Computed properties of CoCuCrS4 (P222)

CoCuCrS4 was built from Cu2CrS4 (P-42m; itself a constructed crystal) by replacing 50% of the Cu by Co in an ordered pattern.

How was it computed?
Our DFT code relaxed the cell in rVV10, with our DFT code's soft PAW datasets, plane waves to 420 eV, Gaussian smearing of 0.1 eV. That geometry also served for LDA+SOC (VASP).

Computing times, on virtual CPUs of a shared AMD EPYC server
Method | k-points | One run
rVV10 (our DFT code) | 7×7×8 | 2 min on 1 CPU
LDA+SOC (VASP) | 7×7×8 | not given
r2SCAN+rVV10 (our DFT code) | 7×7×8 | 77 s on 2 CPUs
HSE06 (VASP) | 6×6×8 | not given
PBEsol+DMFT (w2dynamics) | 8×8×6 | not given
One run is the wall time to compute the 7-atom cell from scratch, at fixed geometry with those k-points, plus any analysis of its bands, orbitals and charges, which differs between methods. HSE06 (VASP) takes its exact exchange from every second k-point along each axis. DMFT's k-points and times are for primitive cells, which can have fewer atoms, and one run covers its bands and all the iterations of its loop.

The formation energy's elemental references include the S8 molecule. Bulk CoCuCrS4 was computed with parallel spins. At its relaxed geometry under rVV10, the lower of two antiparallel starts ends within 15 meV per magnetic atom, so the true order is left open. The geometry comes from the rVV10 functional, which tends to make lattice constants too large, by up to about 3%.

Where are the atoms?
The crystal is orthorhombic, P222 (No. 16), with a = 5.115 Å, b = 5.230 Å, c = 5.265 Å. Its sites are S 4u (0.249, 0.244, 0.227); Cr 1a (0, 0, 0); Co 1c (0, 1/2, 0); Cu 1d (0, 0, 1/2).

What does the calculation predict?
Method | Formation energy (eV/atom) | Spin moment per atom (μB) | Volume per atom (Å³) | Bulk modulus (GPa)
rVV10 | −0.522 | 0.28 | 20.12 | 32
LDA+SOC | n/a | 0.25 | n/a | n/a

It has no band gap in rVV10, and the states at the Fermi level are mainly Co d and S p. Local-orbital vdW-DF-C09 in the program SIESTA disagrees on the volume per atom, giving 18.55 Å³. The hybrid HSE06 in our DFT code has no result, as its electronic state failed the program's own checks. The hybrid HISS in our DFT code has no result, as its electronic state failed the program's own checks. Dynamical mean-field theory (PBEsol+DMFT in w2dynamics; U = 7.3 eV and J = 0.88 eV on Co d; U = 4.5 eV and J = 0.7 eV on Cr d; U = 9.4 eV and J = 0.98 eV on Cu d; a static U of 3 eV on S p) describes the paramagnet at 600 K. Such results depend on U and J, and some true Mott insulators stay metals. The paramagnet is a bad metal, in which d electrons of Co scatter too strongly to form quasiparticles, so it has no mass enhancement. It has unscreened d moments of up to 1.4 μB.

What is known of its stability?
At 0 K, rVV10 finds no imaginary vibration at the zone centre. Its rVV10 energy of mixing from Cu2CrS4 and Co2CrS4 in the P-42m structure is +7 meV/atom.